Relaxed structures from a DFT study of the asymmetric 30.0° tilt grain boundary about [0001], (1 -2 1 0)/(1 -1 0 0) in hcp Ru

They can include metastable forms and reference structures, such as a clean host or a free molecule. Learned potentials proposed many of the starting structures, and made any amorphous part.

A form of the boundary (Ru282), relaxed in r2SCAN:
282
Lattice="4.2623 0 -0.0018 0 18.8316 0.0111 0.0175 6.1173 48.0641" pbc="T T T"
Ru 1.046 0.812 0.003
Ru 3.196 3.926 0.034
Ru 1.066 5.494 0.031
Ru 3.196 8.632 0.014
Ru 3.196 10.98 1.341
Ru 1.066 12.545 1.322
Ru 3.196 15.695 1.316
Ru 1.066 17.261 1.339
Ru 3.196 1.574 1.36
Ru 1.066 3.142 1.386
Ru 3.196 6.28 1.382
Ru 1.066 7.843 1.372
Ru 1.066 0.791 2.703
Ru 3.196 3.931 2.74
Ru 1.066 5.492 2.731
Ru 3.196 8.628 2.721
Ru 1.066 10.191 2.689
Ru 3.196 13.339 2.661
Ru 1.066 14.905 2.655
Ru 3.196 18.056 2.688
Ru 3.196 10.979 4.022
Ru 1.065 12.548 4.012
Ru 3.196 15.694 3.998
Ru 1.066 17.267 4.034
Ru 3.197 1.575 4.051
Ru 1.066 3.145 4.097
Ru 3.196 6.272 4.079
Ru 1.066 7.837 4.091
Ru 1.065 14.907 5.326
Ru 1.066 0.787 5.384
Ru 1.066 5.492 5.439
Ru 1.066 10.194 5.39
Ru 3.197 13.339 5.367
Ru 3.196 18.069 5.393
Ru 3.197 3.93 5.479
Ru 3.196 8.623 5.46
Ru 3.196 15.709 6.632
Ru 3.196 1.568 6.711
Ru 3.196 10.981 6.712
Ru 1.066 12.553 6.714
Ru 3.196 6.275 6.763
Ru 1.065 17.273 6.758
Ru 1.065 3.136 6.871
Ru 1.065 7.848 6.856
Ru 3.197 13.413 8.004
Ru 1.066 14.945 7.956
Ru 1.065 5.461 8.117
Ru 1.065 10.198 8.055
Ru 3.196 18.019 8.145
Ru 1.066 19.574 8.054
Ru 3.197 3.91 8.245
Ru 3.196 8.688 8.18
Ru 3.197 1.485 9.317
Ru 3.196 11.071 9.3
Ru 3.196 15.689 9.302
Ru 3.196 6.28 9.351
Ru 1.063 12.672 9.367
Ru 1.066 17.199 9.517
Ru 1.067 3.144 9.715
Ru 1.065 8.009 9.688
Ru 1.066 14.669 10.649
Ru 1.063 19.495 10.735
Ru 1.065 5.685 10.809
Ru 1.065 10.72 10.804
Ru 3.196 17.953 11
Ru 3.196 4.319 11.383
Ru 3.195 12.539 11.391
Ru 3.196 9.525 11.479
Ru 3.195 7.159 11.603
Ru 3.194 1.903 11.67
Ru 3.197 15.505 11.751
Ru 1.064 17.846 12.892
Ru 1.064 12.52 12.98
Ru 1.064 4.385 13.057
Ru 1.064 7.126 13.135
Ru 1.064 9.746 13.122
Ru 1.064 1.751 13.166
Ru 1.065 15.19 13.204
Ru 3.195 11.168 13.744
Ru 3.196 5.749 13.825
Ru 3.195 19.187 13.798
Ru 3.195 3.115 13.929
Ru 3.195 13.806 13.857
Ru 3.196 8.46 13.952
Ru 3.196 16.582 13.957
Ru 1.063 11.146 15.347
Ru 1.064 5.743 15.375
Ru 1.064 13.82 15.401
Ru 1.064 19.191 15.359
Ru 1.064 3.077 15.472
Ru 1.064 8.443 15.478
Ru 1.064 16.552 15.469
Ru 3.195 4.423 16.241
Ru 3.194 7.089 16.214
Ru 3.195 9.806 16.207
Ru 3.195 12.479 16.187
Ru 3.195 15.184 16.194
Ru 3.195 20.544 16.188
Ru 3.196 17.892 16.251
Ru 1.064 4.421 17.795
Ru 1.064 7.102 17.782
Ru 1.064 9.812 17.767
Ru 1.064 12.484 17.768
Ru 1.064 15.174 17.76
Ru 1.064 17.874 17.798
Ru 1.064 20.549 17.764
Ru 3.195 8.46 18.548
Ru 3.195 11.146 18.546
Ru 3.195 3.068 18.555
Ru 3.196 5.762 18.567
Ru 3.196 13.827 18.55
Ru 3.195 16.521 18.555
Ru 3.196 19.215 18.57
Ru 1.064 3.07 20.117
Ru 1.064 5.766 20.127
Ru 1.064 8.453 20.113
Ru 1.064 11.147 20.113
Ru 1.064 13.829 20.114
Ru 1.064 16.521 20.118
Ru 1.064 19.216 20.131
Ru 3.195 4.417 20.905
Ru 3.195 7.112 20.908
Ru 3.195 9.798 20.898
Ru 3.195 12.49 20.905
Ru 3.195 15.175 20.896
Ru 3.195 17.868 20.908
Ru 3.195 20.56 20.905
Ru 1.064 4.414 22.467
Ru 1.064 7.111 22.466
Ru 1.064 9.799 22.459
Ru 1.064 12.489 22.466
Ru 1.064 15.177 22.458
Ru 1.064 17.864 22.467
Ru 1.064 20.558 22.468
Ru 3.196 5.764 23.246
Ru 3.195 8.456 23.246
Ru 3.195 11.145 23.246
Ru 3.195 13.831 23.248
Ru 3.196 16.519 23.249
Ru 3.195 19.21 23.25
Ru 3.195 3.071 23.251
Ru 1.064 5.767 24.811
Ru 1.064 8.458 24.812
Ru 1.064 11.146 24.813
Ru 1.064 13.832 24.815
Ru 1.065 16.521 24.815
Ru 1.064 19.214 24.814
Ru 1.064 21.906 24.81
Ru 3.195 4.419 25.593
Ru 3.196 7.113 25.593
Ru 3.196 9.8 25.602
Ru 3.195 12.489 25.594
Ru 3.196 15.178 25.601
Ru 3.195 17.866 25.594
Ru 3.195 20.563 25.594
Ru 1.064 4.417 27.156
Ru 1.065 7.109 27.153
Ru 1.064 9.802 27.164
Ru 1.064 12.488 27.155
Ru 1.065 15.179 27.162
Ru 1.064 17.865 27.152
Ru 1.064 20.56 27.156
Ru 3.195 5.762 27.93
Ru 3.196 8.456 27.942
Ru 3.195 11.148 27.946
Ru 3.196 13.83 27.948
Ru 3.196 16.524 27.947
Ru 3.196 19.211 27.933
Ru 3.196 21.907 27.943
Ru 1.064 5.762 29.49
Ru 1.065 8.456 29.505
Ru 1.064 11.15 29.51
Ru 1.064 13.831 29.515
Ru 1.065 16.517 29.512
Ru 1.064 19.215 29.494
Ru 1.065 21.909 29.505
Ru 3.196 4.428 30.297
Ru 3.196 7.103 30.262
Ru 3.196 9.803 30.301
Ru 3.196 12.494 30.292
Ru 3.196 15.165 30.293
Ru 3.195 17.875 30.278
Ru 3.195 20.556 30.265
Ru 1.064 7.085 31.81
Ru 1.065 17.888 31.847
Ru 1.064 20.554 31.819
Ru 1.065 4.433 31.872
Ru 1.064 9.793 31.867
Ru 1.065 12.498 31.874
Ru 1.064 15.171 31.854
Ru 3.195 8.425 32.592
Ru 3.195 16.534 32.583
Ru 3.196 21.9 32.589
Ru 3.195 5.786 32.701
Ru 3.196 11.157 32.66
Ru 3.196 13.831 32.713
Ru 3.196 19.234 32.686
Ru 1.064 8.395 34.104
Ru 1.064 16.517 34.109
Ru 1.065 21.862 34.132
Ru 1.064 11.171 34.204
Ru 1.064 19.228 34.235
Ru 1.065 5.79 34.263
Ru 1.064 13.809 34.316
Ru 3.195 9.787 34.856
Ru 3.195 15.231 34.939
Ru 3.195 17.851 34.926
Ru 3.196 23.226 34.894
Ru 3.196 20.592 35.003
Ru 3.196 12.457 35.08
Ru 3.196 7.131 35.169
Ru 1.062 9.472 36.309
Ru 1.065 23.074 36.391
Ru 1.064 17.818 36.458
Ru 1.064 15.452 36.582
Ru 1.064 12.438 36.67
Ru 1.063 20.658 36.678
Ru 1.063 7.025 37.061
Ru 3.196 5.482 37.325
Ru 3.194 14.257 37.256
Ru 3.194 19.292 37.251
Ru 3.194 10.309 37.412
Ru 3.193 21.833 38.346
Ru 3.195 16.968 38.372
Ru 3.194 7.778 38.544
Ru 3.196 12.306 38.694
Ru 1.064 18.697 38.71
Ru 1.063 23.492 38.743
Ru 1.063 9.288 38.759
Ru 1.063 13.906 38.761
Ru 1.063 21.068 39.815
Ru 1.063 6.958 39.916
Ru 1.064 16.289 39.88
Ru 3.194 19.516 39.944
Ru 3.194 5.403 40.006
Ru 3.194 14.779 40.005
Ru 3.194 10.032 40.104
Ru 1.063 11.564 40.057
Ru 3.195 17.129 41.205
Ru 3.194 21.842 41.19
Ru 3.195 7.704 41.303
Ru 3.194 12.424 41.347
Ru 1.064 13.996 41.348
Ru 1.063 18.702 41.297
Ru 1.063 23.409 41.35
Ru 1.063 9.268 41.428
Ru 1.063 16.354 42.6
Ru 3.194 19.486 42.621
Ru 1.063 21.047 42.582
Ru 1.063 6.908 42.667
Ru 3.194 10.07 42.734
Ru 1.063 11.638 42.694
Ru 3.194 14.783 42.67
Ru 3.194 24.19 42.676
Ru 3.194 7.71 44.027
Ru 3.194 12.429 44.049
Ru 1.063 13.998 44.038
Ru 3.194 17.14 43.969
Ru 1.064 18.705 43.982
Ru 3.194 21.832 43.963
Ru 1.063 23.402 44.01
Ru 1.063 9.283 44.063
Ru 1.064 16.349 45.339
Ru 3.194 19.485 45.33
Ru 1.064 21.046 45.321
Ru 1.064 6.921 45.373
Ru 3.193 10.073 45.406
Ru 1.064 11.638 45.399
Ru 3.194 14.786 45.371
Ru 3.193 24.186 45.358
Ru 3.193 7.716 46.722
Ru 1.063 9.282 46.744
Ru 3.193 12.432 46.739
Ru 1.064 13.998 46.719
Ru 3.194 17.134 46.688
Ru 1.063 18.697 46.678
Ru 3.194 21.835 46.675
Ru 1.064 23.403 46.7
Ru 1.064 16.345 48.047
Ru 3.194 19.483 48.029
Ru 1.063 21.051 48.027
Ru 3.214 24.165 48.058

A form of the boundary (Ru284), relaxed in r2SCAN:
284
Lattice="4.2623 0 -0.0016 0 18.8316 0.0013 0.0169 2.242 48.4709" pbc="T T T"
Ru 1.047 1.575 -0.004
Ru 3.179 7.853 -0.005
Ru 1.065 10.982 0.005
Ru 3.197 12.55 0.008
Ru 1.065 15.691 0.013
Ru 3.197 17.26 0.004
Ru 3.197 0.782 1.346
Ru 1.065 3.926 1.338
Ru 3.198 5.494 1.344
Ru 1.065 18.045 1.35
Ru 1.066 8.634 1.351
Ru 3.198 10.199 1.357
Ru 1.065 13.336 1.355
Ru 3.197 14.901 1.359
Ru 1.065 1.574 2.692
Ru 3.197 3.14 2.689
Ru 1.065 6.286 2.695
Ru 3.197 7.85 2.701
Ru 1.064 10.987 2.711
Ru 3.197 12.554 2.707
Ru 1.065 15.692 2.708
Ru 3.197 17.256 2.701
Ru 3.197 0.777 4.036
Ru 1.065 3.932 4.028
Ru 3.197 5.497 4.045
Ru 1.065 8.636 4.05
Ru 1.065 18.041 4.046
Ru 3.198 10.202 4.069
Ru 1.065 13.335 4.062
Ru 3.197 14.902 4.06
Ru 1.065 1.574 5.382
Ru 3.197 3.14 5.36
Ru 1.065 6.291 5.407
Ru 3.197 7.853 5.394
Ru 1.065 10.996 5.423
Ru 3.197 12.553 5.409
Ru 1.065 15.689 5.421
Ru 3.197 17.255 5.387
Ru 1.066 3.923 6.695
Ru 1.065 8.639 6.731
Ru 1.065 13.328 6.742
Ru 1.065 18.044 6.715
Ru 3.197 0.785 6.763
Ru 3.197 5.506 6.776
Ru 3.196 10.202 6.793
Ru 3.196 14.898 6.81
Ru 3.197 3.128 8.024
Ru 1.066 1.591 8.091
Ru 1.066 6.321 8.125
Ru 3.197 7.868 8.073
Ru 3.197 12.54 8.088
Ru 3.197 17.251 8.073
Ru 1.065 10.983 8.187
Ru 1.066 15.708 8.151
Ru 1.064 3.978 9.303
Ru 3.197 0.781 9.43
Ru 1.065 8.637 9.407
Ru 1.065 13.344 9.389
Ru 1.064 18.035 9.362
Ru 3.196 5.5 9.471
Ru 3.196 14.921 9.513
Ru 3.197 10.195 9.619
Ru 3.198 3.161 10.656
Ru 3.197 7.746 10.745
Ru 1.067 1.606 10.825
Ru 3.196 12.548 10.763
Ru 3.195 17.283 10.773
Ru 1.065 11.047 10.945
Ru 1.065 6.144 10.983
Ru 1.064 15.791 10.965
Ru 1.066 3.844 11.926
Ru 1.067 13.572 11.917
Ru 1.061 18.356 11.86
Ru 1.065 8.579 11.95
Ru 3.196 10.373 12.453
Ru 3.196 5.186 13.122
Ru 3.196 15.82 13.088
Ru 3.193 2.525 13.213
Ru 3.195 18.563 13.319
Ru 3.196 7.905 13.38
Ru 3.196 13.137 13.362
Ru 1.065 1.111 14.008
Ru 1.064 6.533 13.984
Ru 1.065 11.76 13.978
Ru 1.066 17.177 14.093
Ru 1.065 9.328 14.213
Ru 1.063 14.575 14.159
Ru 1.066 3.862 14.26
Ru 3.196 6.501 15.547
Ru 3.196 1.128 15.569
Ru 3.196 3.823 15.644
Ru 3.196 11.857 15.606
Ru 3.196 17.228 15.575
Ru 3.196 9.234 15.708
Ru 3.196 14.581 15.658
Ru 1.064 18.605 16.339
Ru 1.065 2.443 16.419
Ru 1.065 5.199 16.426
Ru 1.065 7.846 16.389
Ru 1.065 13.227 16.378
Ru 1.065 10.582 16.491
Ru 1.065 15.927 16.459
Ru 3.196 13.211 17.941
Ru 3.196 18.608 17.935
Ru 3.196 2.466 17.97
Ru 3.196 5.168 17.987
Ru 3.196 7.845 17.954
Ru 3.196 10.543 18.032
Ru 3.195 15.92 17.992
Ru 1.065 3.813 18.745
Ru 1.064 1.119 18.76
Ru 1.065 6.511 18.78
Ru 1.065 9.192 18.765
Ru 1.064 11.886 18.794
Ru 1.065 14.564 18.755
Ru 1.065 17.266 18.752
Ru 3.196 1.116 20.318
Ru 3.195 3.811 20.308
Ru 3.196 6.503 20.337
Ru 3.196 9.186 20.328
Ru 3.196 11.896 20.346
Ru 3.196 14.574 20.326
Ru 3.196 17.269 20.313
Ru 1.065 2.462 21.099
Ru 1.064 5.154 21.107
Ru 1.065 7.844 21.115
Ru 1.065 10.541 21.115
Ru 1.065 13.235 21.115
Ru 1.065 15.925 21.102
Ru 1.065 18.609 21.102
Ru 3.196 2.468 22.663
Ru 3.196 5.154 22.669
Ru 3.196 7.845 22.673
Ru 3.196 10.537 22.673
Ru 3.196 13.234 22.672
Ru 3.196 15.923 22.664
Ru 3.196 18.614 22.667
Ru 1.065 1.126 23.453
Ru 1.065 3.81 23.453
Ru 1.065 6.497 23.453
Ru 1.065 9.192 23.453
Ru 1.064 11.884 23.455
Ru 1.065 14.581 23.453
Ru 1.065 17.267 23.453
Ru 3.196 3.81 25.018
Ru 3.195 6.496 25.017
Ru 3.196 9.193 25.016
Ru 3.196 11.885 25.017
Ru 3.196 14.58 25.017
Ru 3.196 17.266 25.018
Ru 3.196 19.951 25.018
Ru 1.065 2.463 25.803
Ru 1.065 5.154 25.807
Ru 1.065 7.843 25.799
Ru 1.065 10.54 25.798
Ru 1.065 13.232 25.797
Ru 1.065 15.923 25.802
Ru 1.065 18.609 25.808
Ru 3.196 2.468 27.369
Ru 3.196 5.152 27.368
Ru 3.196 7.842 27.356
Ru 3.196 10.536 27.355
Ru 3.196 13.233 27.356
Ru 3.197 15.923 27.363
Ru 3.196 18.615 27.371
Ru 1.065 6.503 28.145
Ru 1.065 9.181 28.125
Ru 1.065 11.891 28.142
Ru 1.065 14.574 28.134
Ru 1.065 3.808 28.158
Ru 1.065 17.266 28.162
Ru 1.065 19.961 28.152
Ru 3.196 3.811 29.719
Ru 3.196 6.513 29.715
Ru 3.197 9.191 29.677
Ru 3.196 11.885 29.706
Ru 3.196 14.566 29.691
Ru 3.196 17.264 29.726
Ru 3.196 19.958 29.711
Ru 1.065 10.534 30.439
Ru 1.065 2.469 30.535
Ru 1.066 5.157 30.479
Ru 1.065 7.866 30.53
Ru 1.065 13.232 30.517
Ru 1.065 15.909 30.484
Ru 1.065 18.611 30.501
Ru 3.196 5.15 32.012
Ru 3.196 10.495 31.979
Ru 3.196 15.878 32.044
Ru 3.197 2.472 32.132
Ru 3.196 7.85 32.093
Ru 3.196 13.231 32.081
Ru 3.196 18.634 32.052
Ru 1.065 6.496 32.813
Ru 1.065 11.843 32.762
Ru 1.064 17.254 32.827
Ru 1.065 3.849 32.896
Ru 1.065 9.22 32.865
Ru 1.065 14.576 32.924
Ru 1.065 19.949 32.902
Ru 3.195 17.215 34.211
Ru 3.198 6.502 34.312
Ru 3.196 11.749 34.257
Ru 3.195 3.9 34.377
Ru 3.196 9.317 34.493
Ru 3.197 14.544 34.487
Ru 3.196 19.966 34.463
Ru 1.065 7.94 35.109
Ru 1.065 13.172 35.09
Ru 1.066 2.514 35.152
Ru 1.065 15.891 35.349
Ru 1.068 18.552 35.258
Ru 1.065 5.257 35.383
Ru 1.065 10.704 36.018
Ru 3.196 12.498 36.52
Ru 3.195 17.233 36.544
Ru 3.2 2.721 36.611
Ru 3.194 7.505 36.554
Ru 3.197 5.286 37.506
Ru 3.196 10.03 37.526
Ru 3.196 14.933 37.488
Ru 3.194 19.47 37.645
Ru 1.066 3.794 37.698
Ru 1.065 8.529 37.708
Ru 1.064 13.331 37.726
Ru 1.063 17.916 37.815
Ru 1.064 10.882 38.851
Ru 1.065 6.156 38.957
Ru 1.065 15.577 39
Ru 1.064 20.296 39.041
Ru 3.197 3.042 39.109
Ru 3.196 7.733 39.082
Ru 3.196 12.44 39.064
Ru 3.197 17.099 39.167
Ru 3.195 5.369 40.32
Ru 3.196 10.094 40.284
Ru 3.195 14.756 40.345
Ru 1.064 3.826 40.398
Ru 1.064 8.537 40.383
Ru 1.064 13.209 40.398
Ru 1.063 17.949 40.447
Ru 3.194 19.486 40.38
Ru 1.065 6.179 41.661
Ru 3.196 7.749 41.729
Ru 1.065 10.875 41.678
Ru 3.196 12.437 41.739
Ru 1.064 15.571 41.694
Ru 1.064 20.292 41.708
Ru 3.195 3.033 41.755
Ru 3.195 17.154 41.776
Ru 3.196 5.388 43.05
Ru 3.195 10.081 43.048
Ru 1.064 3.822 43.083
Ru 1.064 8.524 43.062
Ru 1.064 13.224 43.076
Ru 3.196 14.786 43.064
Ru 1.064 17.937 43.11
Ru 3.196 19.503 43.088
Ru 3.196 3.036 44.425
Ru 1.063 6.175 44.411
Ru 3.196 7.742 44.409
Ru 1.063 10.875 44.402
Ru 3.196 12.441 44.421
Ru 1.064 15.58 44.426
Ru 3.195 17.145 44.442
Ru 1.064 20.3 44.435
Ru 1.064 3.82 45.77
Ru 3.196 5.385 45.763
Ru 1.064 8.523 45.764
Ru 3.197 10.09 45.759
Ru 1.064 13.227 45.77
Ru 3.196 14.791 45.775
Ru 1.064 17.937 45.782
Ru 3.196 19.503 45.779
Ru 3.196 3.032 47.121
Ru 1.064 6.176 47.111
Ru 3.196 7.741 47.116
Ru 1.063 10.878 47.113
Ru 3.195 12.443 47.12
Ru 1.063 15.583 47.127
Ru 3.196 17.151 47.133
Ru 1.063 20.295 47.125
Ru 3.196 5.386 48.458
Ru 1.064 8.527 48.463
